Relaxed structures from a DFT study of La on Rh's site at the intrinsic stacking fault on (111) in Rh (Fm-3m)

They can include metastable forms and reference structures, such as a clean host or a free molecule. Learned potentials proposed many of the starting structures, and made any amorphous part.

A guest at one site (LaRh131), relaxed in r2SCAN:
132
Lattice="8.0634 -4.6554 0 0 9.3109 0 0 0 24.1441" pbc="T T T"
Rh 5.373 -3.103 2.179
Rh 1.344 -0.776 2.179
Rh 4.032 -0.776 2.181
Rh 6.718 -0.774 2.179
Rh 0 1.552 2.179
Rh 2.688 1.552 2.179
Rh 5.378 1.553 2.179
Rh 1.344 3.88 2.181
Rh 4.034 3.881 2.179
Rh 6.719 3.879 2.181
Rh 0 6.205 2.179
Rh 2.688 6.205 2.179
Rh 6.72 -3.88 4.362
Rh 2.688 -1.551 4.362
Rh 5.375 -1.552 4.37
Rh 1.344 0.776 4.37
Rh 4.031 0.775 4.362
Rh 6.72 0.776 4.37
Rh 0.001 3.103 4.362
Rh 2.687 3.103 4.362
Rh 5.376 3.104 4.37
Rh 1.344 5.431 4.37
Rh 4.032 5.431 4.37
Rh 0 7.76 4.362
Rh 6.694 -2.313 6.527
Rh 4.057 2.342 6.527
Rh 1.344 6.954 6.527
Rh 2.69 -0.001 6.554
Rh 5.37 0.006 6.563
Rh 8.061 -0.008 6.563
Rh 1.344 2.33 6.554
Rh 6.728 2.329 6.563
Rh 2.69 4.647 6.563
Rh 5.381 4.662 6.563
Rh 8.062 4.654 6.554
Rh 4.023 6.985 6.563
Rh 5.367 -3.095 8.748
Rh 8.025 -3.081 8.694
Rh 6.708 -0.772 8.748
Rh 2.726 1.574 8.694
Rh 5.385 1.56 8.748
Rh 4.043 3.883 8.748
Rh 0.003 6.195 8.748
Rh 2.685 6.195 8.748
Rh 1.344 8.49 8.694
Rh 4.018 -0.768 8.766
Rh 1.344 3.864 8.766
Rh 6.733 3.887 8.766
Rh 5.378 -1.553 10.963
Rh 8.02 -1.479 10.961
La 1.344 0.776 11.017
Rh 4.117 0.777 10.961
Rh 6.72 0.776 10.962
Rh 8.022 3.029 10.961
Rh 5.373 3.102 10.963
Rh 2.731 3.177 10.961
Rh 1.344 5.434 10.963
Rh 4.032 5.431 10.962
Rh 6.634 5.432 10.961
Rh 2.729 7.685 10.961
Rh 4.016 -0.767 13.184
Rh 6.71 -0.763 13.199
Rh 8.057 1.538 13.199
Rh 5.391 1.553 13.199
Rh 1.344 3.862 13.184
Rh 4.041 3.892 13.199
Rh 6.735 3.888 13.184
Rh 2.694 6.193 13.199
Rh 5.36 6.209 13.199
Rh 7.992 -3.062 13.263
Rh 2.759 1.593 13.263
Rh 1.344 8.453 13.263
Rh 2.701 -1.555 15.404
Rh 5.379 -1.554 15.388
Rh 1.344 0.776 15.39
Rh 4.041 0.766 15.404
Rh 6.72 0.776 15.394
Rh 0.004 3.116 15.404
Rh 2.684 3.116 15.404
Rh 5.372 3.102 15.388
Rh 8.05 3.101 15.404
Rh 1.344 5.435 15.388
Rh 4.032 5.431 15.394
Rh 6.711 5.421 15.404
Rh 4.033 -2.329 17.579
Rh 6.717 -2.326 17.58
Rh 0 0 17.577
Rh 2.688 0 17.577
Rh 5.377 -0.001 17.579
Rh 1.344 2.327 17.577
Rh 4.034 2.329 17.58
Rh 6.718 2.327 17.579
Rh 0 4.657 17.579
Rh 2.688 4.657 17.579
Rh 5.374 4.654 17.579
Rh 1.344 6.98 17.58
Rh 5.376 -3.104 19.767
Rh 1.344 -0.776 19.765
Rh 4.032 -0.776 19.767
Rh 6.72 -0.776 19.767
Rh 0 1.552 19.765
Rh 2.688 1.552 19.765
Rh 5.375 1.551 19.767
Rh 1.344 3.88 19.767
Rh 4.031 3.88 19.767
Rh 6.719 3.879 19.767
Rh -0.001 6.208 19.767
Rh 2.688 6.208 19.767
Rh 6.72 -3.88 21.953
Rh 2.688 -1.552 21.953
Rh 5.375 -1.552 21.954
Rh 1.344 0.776 21.951
Rh 4.032 0.776 21.953
Rh 6.72 0.776 21.952
Rh 0 3.104 21.953
Rh 2.688 3.104 21.953
Rh 5.376 3.104 21.954
Rh 1.344 5.431 21.954
Rh 4.032 5.431 21.952
Rh 0 7.759 21.953
Rh 4.031 -2.328 24.139
Rh 6.72 -2.328 24.138
Rh 0.001 0.001 24.137
Rh 2.687 0.001 24.137
Rh 5.376 0 24.139
Rh 1.344 2.327 24.137
Rh 4.032 2.328 24.138
Rh 6.72 2.328 24.139
Rh 0 4.655 24.139
Rh 2.688 4.655 24.139
Rh 5.376 4.656 24.139
Rh 1.344 6.983 24.138

A guest at one site (LaRh131), relaxed in r2SCAN:
132
Lattice="8.0634 -4.6554 0 0 9.3109 0 0 0 24.1441" pbc="T T T"
Rh 5.376 -3.104 2.177
Rh 1.343 -0.776 2.168
Rh 4.032 -0.776 2.168
Rh 6.719 -0.776 2.177
Rh 0 1.551 2.168
Rh 2.688 1.552 2.172
Rh 5.376 1.551 2.168
Rh 1.344 3.88 2.168
Rh 4.031 3.88 2.168
Rh 6.72 3.88 2.177
Rh 0 6.207 2.177
Rh 2.688 6.206 2.177
Rh 8.041 -1.539 4.332
Rh 5.398 3.116 4.332
Rh 2.688 7.733 4.332
Rh 6.724 -3.874 4.369
Rh 5.369 -1.55 4.369
Rh 1.342 0.775 4.353
Rh 4.034 0.775 4.353
Rh 6.715 0.781 4.369
Rh 2.688 3.106 4.353
Rh 1.342 5.425 4.369
Rh 4.034 5.425 4.369
Rh 0.007 7.761 4.369
Rh 2.688 -0.051 6.491
Rh 1.3 2.353 6.491
Rh 4.076 2.353 6.491
Rh 6.708 -2.319 6.561
Rh 0.013 0.007 6.578
Rh 5.363 0.007 6.578
Rh 8.05 0.006 6.561
Rh 6.731 2.336 6.561
Rh 2.688 4.641 6.578
Rh 5.389 4.661 6.561
Rh 1.345 6.969 6.561
Rh 4.03 6.969 6.561
Rh 5.376 -3.104 8.77
Rh 7.989 -3.103 8.774
Rh 4.068 -0.841 8.774
Rh 6.72 -0.776 8.773
La 2.688 1.552 8.813
Rh 5.451 1.553 8.774
Rh 1.306 3.944 8.774
Rh 4.07 3.944 8.774
Rh 6.719 3.879 8.773
Rh 0 6.207 8.77
Rh 2.688 6.208 8.773
Rh 1.307 8.47 8.774
Rh 5.383 -1.564 10.983
Rh 2.688 -1.535 10.973
Rh 6.734 0.775 10.983
Rh 0.015 3.095 10.973
Rh 5.361 3.095 10.973
Rh 8.056 3.092 10.983
Rh 1.337 5.444 10.983
Rh 4.038 5.444 10.983
Rh 6.705 5.431 10.983
Rh 1.277 0.737 11.068
Rh 4.098 0.737 11.068
Rh 2.688 3.181 11.068
Rh 5.376 -3.104 13.197
Rh 8.05 -3.094 13.215
Rh 4.03 -0.792 13.215
Rh 6.715 -0.773 13.193
Rh 2.688 1.552 13.203
Rh 5.389 1.562 13.215
Rh 1.329 3.886 13.215
Rh 4.047 3.886 13.215
Rh 6.724 3.882 13.193
Rh 0 6.207 13.197
Rh 2.688 6.202 13.193
Rh 1.346 8.519 13.215
Rh 6.719 -3.879 15.384
Rh 5.376 -1.553 15.384
Rh 8.061 -1.551 15.391
Rh 1.344 0.776 15.386
Rh 4.032 0.776 15.386
Rh 6.72 0.776 15.384
Rh 2.688 3.104 15.386
Rh 5.378 3.105 15.391
Rh 1.343 5.432 15.384
Rh 4.032 5.432 15.384
Rh 0 7.758 15.384
Rh 2.688 7.757 15.391
Rh 4.033 -2.327 17.57
Rh 6.719 -2.329 17.57
Rh 0 0 17.568
Rh 2.688 0 17.569
Rh 5.376 0 17.568
Rh 1.343 2.328 17.569
Rh 4.032 2.328 17.569
Rh 6.72 2.327 17.57
Rh 0.001 4.656 17.57
Rh 2.688 4.656 17.568
Rh 5.375 4.656 17.57
Rh 1.343 6.983 17.57
Rh 5.376 -3.104 19.758
Rh 1.344 -0.776 19.758
Rh 4.031 -0.776 19.758
Rh 6.719 -0.776 19.759
Rh 0 1.552 19.758
Rh 2.688 1.552 19.757
Rh 5.376 1.552 19.758
Rh 1.343 3.879 19.758
Rh 4.032 3.879 19.758
Rh 6.72 3.88 19.759
Rh 0 6.207 19.758
Rh 2.688 6.207 19.759
Rh 6.72 -3.879 21.945
Rh 2.688 -1.552 21.945
Rh 5.375 -1.552 21.945
Rh 1.344 0.776 21.942
Rh 4.031 0.776 21.942
Rh 6.719 0.776 21.945
Rh 0 3.104 21.945
Rh 2.688 3.103 21.942
Rh 5.376 3.104 21.945
Rh 1.344 5.431 21.945
Rh 4.032 5.431 21.945
Rh 0.001 7.759 21.945
Rh 6.718 -2.327 24.13
Rh 0 0 24.132
Rh 2.688 0 24.129
Rh 5.376 0 24.132
Rh 8.062 0.001 24.13
Rh 1.344 2.328 24.129
Rh 4.032 2.328 24.129
Rh 6.721 2.328 24.13
Rh 2.688 4.656 24.132
Rh 5.377 4.656 24.13
Rh 1.344 6.982 24.13
Rh 4.032 6.982 24.13

A guest at one site (LaRh131), relaxed in r2SCAN:
132
Lattice="8.0634 -4.6554 0 0 9.3109 0 0 0 24.1441" pbc="T T T"
Rh 5.352 -3.09 2.136
Rh 2.711 1.565 2.136
Rh 0 6.18 2.136
Rh 1.346 -0.777 2.157
Rh 4.027 -0.77 2.176
Rh 6.717 -0.783 2.176
Rh 0 1.554 2.157
Rh 5.383 1.553 2.176
Rh 1.347 3.873 2.176
Rh 4.036 3.885 2.176
Rh 6.717 3.878 2.157
Rh 2.68 6.208 2.176
Rh 6.672 -3.852 4.291
Rh 1.391 0.803 4.291
Rh 0 7.705 4.291
Rh 2.676 -1.545 4.381
Rh 5.365 -1.546 4.367
Rh 4.042 0.782 4.367
Rh 6.72 0.763 4.367
Rh 0 3.09 4.381
Rh 2.699 3.11 4.367
Rh 5.387 3.11 4.381
Rh 1.344 5.419 4.367
Rh 4.021 5.438 4.367
Rh 4.031 -2.327 6.585
Rh 6.68 -2.261 6.586
La 0 0 6.575
Rh 2.766 0 6.586
Rh 5.376 0 6.583
Rh 4.032 2.328 6.585
Rh 6.681 2.26 6.586
Rh 1.383 2.395 6.586
Rh 0 4.655 6.585
Rh 2.688 4.655 6.583
Rh 5.298 4.656 6.586
Rh 1.382 6.916 6.586
Rh 5.387 -3.11 8.783
Rh 4.043 -0.784 8.795
Rh 6.721 -0.762 8.795
Rh 2.676 1.545 8.783
Rh 5.363 1.546 8.795
Rh 1.342 3.893 8.795
Rh 4.021 3.871 8.795
Rh 0 6.221 8.783
Rh 2.7 6.202 8.795
Rh 1.384 -0.799 8.876
Rh 0 1.599 8.876
Rh 6.679 3.856 8.876
Rh 6.715 -3.877 11.005
Rh 2.712 -1.566 11.026
Rh 5.384 -1.551 10.98
Rh 1.349 0.779 11.005
Rh 4.028 0.769 10.98
Rh 6.715 0.783 10.98
Rh 0 3.132 11.026
Rh 2.68 3.104 10.98
Rh 5.351 3.09 11.026
Rh 1.348 5.438 10.98
Rh 4.035 5.424 10.98
Rh 0 7.754 11.005
Rh 5.371 -3.101 13.195
Rh 1.347 -0.777 13.197
Rh 4.035 -0.775 13.196
Rh 6.717 -0.774 13.196
Rh 5.375 1.549 13.196
Rh 0 1.555 13.197
Rh 2.692 1.554 13.195
Rh 1.346 3.882 13.196
Rh 4.029 3.88 13.196
Rh 6.717 3.878 13.197
Rh 0 6.202 13.195
Rh 2.689 6.204 13.196
Rh 6.719 -3.879 15.374
Rh 2.69 -1.553 15.378
Rh 5.378 -1.552 15.376
Rh 1.344 0.776 15.374
Rh 4.031 0.774 15.376
Rh 6.719 0.778 15.376
Rh 0 3.106 15.378
Rh 2.686 3.104 15.376
Rh 5.374 3.103 15.378
Rh 1.345 5.433 15.376
Rh 4.033 5.43 15.376
Rh 0 7.759 15.374
Rh 4.031 -2.327 17.563
Rh 6.719 -2.328 17.561
Rh 0 0 17.558
Rh 2.688 0.001 17.561
Rh 5.376 0 17.558
Rh 1.344 2.327 17.561
Rh 4.032 2.328 17.563
Rh 6.72 2.328 17.561
Rh 0 4.655 17.563
Rh 2.688 4.655 17.558
Rh 5.376 4.656 17.561
Rh 1.343 6.983 17.561
Rh 5.376 -3.104 19.75
Rh 1.344 -0.776 19.747
Rh 0 1.551 19.747
Rh 2.687 1.552 19.75
Rh 6.72 3.88 19.747
Rh 0 6.208 19.75
Rh 4.032 -0.775 19.75
Rh 6.719 -0.776 19.75
Rh 5.376 1.551 19.75
Rh 1.345 3.879 19.75
Rh 4.032 3.88 19.75
Rh 2.687 6.207 19.75
Rh 6.719 -3.88 21.935
Rh 2.687 -1.551 21.937
Rh 5.374 -1.551 21.936
Rh 1.344 0.776 21.935
Rh 4.033 0.777 21.936
Rh 6.719 0.774 21.936
Rh 0 3.103 21.937
Rh 2.689 3.105 21.936
Rh 5.376 3.104 21.937
Rh 1.344 5.429 21.936
Rh 4.03 5.432 21.936
Rh 0 7.759 21.935
Rh 4.03 -2.327 24.127
Rh 6.72 -2.327 24.117
Rh 0 0 24.122
Rh 2.688 -0.001 24.117
Rh 5.376 0 24.127
Rh 1.343 2.328 24.117
Rh 4.033 2.329 24.127
Rh 6.719 2.328 24.117
Rh 0 4.654 24.127
Rh 2.688 4.655 24.127
Rh 5.375 4.655 24.117
Rh 1.345 6.983 24.117

A guest at one site (LaRh131), relaxed in r2SCAN:
132
Lattice="8.0634 -4.6554 0 0 9.3109 0 0 0 24.1441" pbc="T T T"
Rh 5.376 -3.104 2.193
Rh 7.987 -3.103 2.192
Rh 4.07 -0.842 2.192
Rh 6.72 -0.776 2.192
La 2.688 1.552 2.197
Rh 5.452 1.552 2.192
Rh 1.305 3.946 2.192
Rh 4.07 3.946 2.192
Rh 6.719 3.879 2.192
Rh 0 6.207 2.193
Rh 2.688 6.207 2.192
Rh 1.306 8.468 2.192
Rh 5.388 -1.558 4.407
Rh 2.688 -1.538 4.393
Rh 6.731 0.769 4.407
Rh 0.012 3.097 4.393
Rh 5.364 3.097 4.393
Rh 8.051 3.097 4.407
Rh 1.344 5.445 4.407
Rh 4.031 5.445 4.407
Rh 6.708 5.424 4.407
Rh 1.297 0.749 4.484
Rh 4.079 0.749 4.484
Rh 2.688 3.158 4.484
Rh 4.035 -2.32 6.601
Rh 6.725 -2.334 6.601
Rh 2.688 -0.003 6.62
Rh 5.399 -0.013 6.642
Rh 1.341 2.329 6.62
Rh 4.034 2.329 6.62
Rh 6.714 2.321 6.601
Rh 8.04 4.642 6.642
Rh 0.008 4.654 6.601
Rh 2.688 4.682 6.642
Rh 5.368 4.654 6.601
Rh 1.341 6.991 6.601
Rh 5.376 -3.104 8.791
Rh 1.345 -0.777 8.802
Rh 4.031 -0.777 8.802
Rh 6.722 -0.777 8.792
Rh 0 1.553 8.802
Rh 2.688 1.552 8.798
Rh 5.376 1.553 8.802
Rh 1.343 3.879 8.802
Rh 4.033 3.879 8.802
Rh 6.717 3.878 8.792
Rh 0 6.207 8.791
Rh 2.688 6.21 8.792
Rh 2.688 -1.55 10.976
Rh 5.377 -1.553 10.978
Rh 1.343 0.775 10.98
Rh 4.032 0.775 10.98
Rh 6.722 0.775 10.978
Rh 0.001 3.103 10.976
Rh 2.688 3.105 10.98
Rh 5.374 3.103 10.976
Rh 8.062 3.102 10.978
Rh 1.343 5.434 10.978
Rh 4.032 5.434 10.978
Rh 6.717 5.431 10.978
Rh 5.376 -3.104 13.176
Rh 8.062 -3.104 13.179
Rh 4.033 -0.777 13.179
Rh 6.719 -0.775 13.181
Rh 2.688 1.552 13.176
Rh 5.377 1.552 13.179
Rh 1.343 3.881 13.179
Rh 4.032 3.881 13.179
Rh 6.72 3.88 13.181
Rh 0 6.207 13.176
Rh 2.688 6.206 13.181
Rh 1.343 8.534 13.179
Rh 6.72 -3.879 15.361
Rh 5.375 -1.552 15.361
Rh 8.063 -1.551 15.36
Rh 1.345 0.776 15.356
Rh 4.031 0.776 15.356
Rh 6.719 0.776 15.361
Rh 2.688 3.103 15.356
Rh 5.376 3.104 15.36
Rh 1.344 5.431 15.361
Rh 4.032 5.431 15.361
Rh 0 7.759 15.361
Rh 2.688 7.758 15.36
Rh 6.718 -2.327 17.544
Rh 0.001 0.001 17.545
Rh 2.688 -0.001 17.542
Rh 5.374 0.001 17.545
Rh 8.062 0.001 17.544
Rh 1.343 2.328 17.542
Rh 4.033 2.328 17.542
Rh 6.721 2.329 17.544
Rh 2.688 4.654 17.545
Rh 5.377 4.656 17.544
Rh 1.344 6.981 17.544
Rh 4.032 6.981 17.544
Rh 5.376 -3.104 19.738
Rh 1.343 -0.776 19.728
Rh 4.033 -0.776 19.728
Rh 6.718 -0.775 19.739
Rh -0.001 1.551 19.728
Rh 2.688 1.552 19.734
Rh 5.376 1.551 19.728
Rh 1.344 3.88 19.728
Rh 4.032 3.88 19.728
Rh 6.721 3.881 19.739
Rh 0 6.207 19.738
Rh 2.688 6.205 19.739
Rh 6.725 -3.874 21.932
Rh 5.368 -1.55 21.932
Rh 8.041 -1.539 21.892
Rh 1.342 0.775 21.914
Rh 4.034 0.775 21.914
Rh 6.714 0.782 21.932
Rh 2.688 3.106 21.914
Rh 5.398 3.117 21.892
Rh 1.342 5.424 21.932
Rh 4.034 5.424 21.932
Rh 2.688 7.733 21.892
Rh 0.008 7.761 21.932
Rh 2.688 -0.052 24.049
Rh 1.299 2.354 24.049
Rh 4.077 2.354 24.049
Rh 6.709 -2.321 24.122
Rh 0.012 0.007 24.136
Rh 5.364 0.007 24.136
Rh 8.052 0.006 24.122
Rh 6.73 2.334 24.122
Rh 2.688 4.642 24.136
Rh 5.387 4.661 24.122
Rh 1.344 6.97 24.122
Rh 4.031 6.97 24.122

A guest at one site (LaRh131), relaxed in r2SCAN:
132
Lattice="8.0634 -4.6554 0 0 9.3109 0 0 0 24.1441" pbc="T T T"
Rh 4.032 -2.328 -0.002
Rh 6.681 -2.261 -0.002
La 0 0 -0.002
Rh 2.765 0 -0.002
Rh 5.376 0 -0.002
Rh 4.032 2.328 -0.002
Rh 6.681 2.261 -0.002
Rh 1.382 2.394 -0.002
Rh 0 4.655 -0.002
Rh 2.688 4.655 -0.002
Rh 5.299 4.655 -0.002
Rh 1.382 6.916 -0.002
Rh 5.388 -3.111 2.199
Rh 4.042 -0.783 2.213
Rh 6.72 -0.763 2.213
Rh 2.675 1.545 2.199
Rh 5.364 1.546 2.213
Rh 1.343 3.892 2.213
Rh 4.021 3.872 2.213
Rh 0 6.222 2.199
Rh 2.699 6.202 2.213
Rh 1.389 -0.802 2.289
Rh 0 1.604 2.289
Rh 6.674 3.853 2.289
Rh 6.717 -3.878 4.423
Rh 2.712 -1.566 4.444
Rh 5.383 -1.554 4.404
Rh 1.347 0.777 4.423
Rh 4.026 0.77 4.404
Rh 6.717 0.783 4.404
Rh 0 3.132 4.444
Rh 2.68 3.102 4.404
Rh 5.351 3.089 4.444
Rh 1.346 5.439 4.404
Rh 4.037 5.426 4.404
Rh 0 7.756 4.423
Rh 4.033 -2.329 6.6
Rh 6.719 -2.327 6.61
Rh 0 0 6.606
Rh 2.688 0 6.61
Rh 5.376 0 6.6
Rh 1.344 2.328 6.61
Rh 4.03 2.327 6.6
Rh 6.719 2.327 6.61
Rh 0 4.657 6.6
Rh 2.688 4.655 6.6
Rh 5.375 4.655 6.61
Rh 1.344 6.983 6.61
Rh 5.375 -3.103 8.787
Rh 1.344 -0.776 8.792
Rh 4.034 -0.777 8.789
Rh 6.719 -0.774 8.789
Rh 0 1.552 8.792
Rh 2.688 1.552 8.787
Rh 5.374 1.551 8.789
Rh 1.344 3.882 8.789
Rh 4.03 3.879 8.789
Rh 6.719 3.879 8.792
Rh 0 6.207 8.787
Rh 2.69 6.206 8.789
Rh 6.72 -3.88 10.972
Rh 2.689 -1.552 10.971
Rh 5.376 -1.552 10.969
Rh 1.343 0.776 10.972
Rh 4.032 0.775 10.969
Rh 6.719 0.776 10.969
Rh 0 3.105 10.971
Rh 2.687 3.104 10.969
Rh 5.375 3.103 10.971
Rh 1.344 5.432 10.969
Rh 4.032 5.431 10.969
Rh 0 7.76 10.972
Rh 5.375 -3.103 13.17
Rh 1.343 -0.776 13.169
Rh 4.032 -0.775 13.172
Rh 6.719 -0.776 13.172
Rh 0 1.551 13.169
Rh 2.689 1.552 13.17
Rh 5.376 1.552 13.172
Rh 1.344 3.879 13.172
Rh 4.032 3.88 13.172
Rh 6.72 3.88 13.169
Rh 0 6.206 13.17
Rh 2.687 6.207 13.172
Rh 6.719 -3.879 15.349
Rh 1.344 0.776 15.349
Rh 0 7.759 15.349
Rh 2.688 -1.552 15.353
Rh 5.374 -1.551 15.352
Rh 4.034 0.777 15.352
Rh 6.719 0.774 15.352
Rh 0 3.104 15.353
Rh 2.69 3.105 15.352
Rh 5.375 3.103 15.353
Rh 1.344 5.429 15.352
Rh 4.03 5.432 15.352
Rh 4.03 -2.327 17.541
Rh 6.719 -2.327 17.531
Rh 0 0 17.535
Rh 2.688 0 17.531
Rh 5.376 0 17.541
Rh 1.344 2.328 17.531
Rh 4.033 2.329 17.541
Rh 6.719 2.327 17.531
Rh 0 4.654 17.541
Rh 2.688 4.655 17.541
Rh 5.375 4.656 17.531
Rh 1.344 6.983 17.531
Rh 5.351 -3.089 19.697
Rh 1.347 -0.777 19.717
Rh 4.026 -0.77 19.737
Rh 6.717 -0.783 19.737
Rh 0 1.555 19.717
Rh 2.712 1.566 19.697
Rh 5.383 1.554 19.737
Rh 1.346 3.872 19.737
Rh 4.037 3.885 19.737
Rh 6.717 3.878 19.717
Rh 0 6.179 19.697
Rh 2.68 6.209 19.737
Rh 6.674 -3.853 21.852
Rh 2.675 -1.545 21.942
Rh 5.364 -1.546 21.928
Rh 1.389 0.802 21.852
Rh 4.042 0.783 21.928
Rh 6.72 0.763 21.928
Rh 0 3.089 21.942
Rh 2.699 3.109 21.928
Rh 5.388 3.111 21.942
Rh 1.343 5.419 21.928
Rh 4.021 5.438 21.928
Rh 0 7.707 21.852
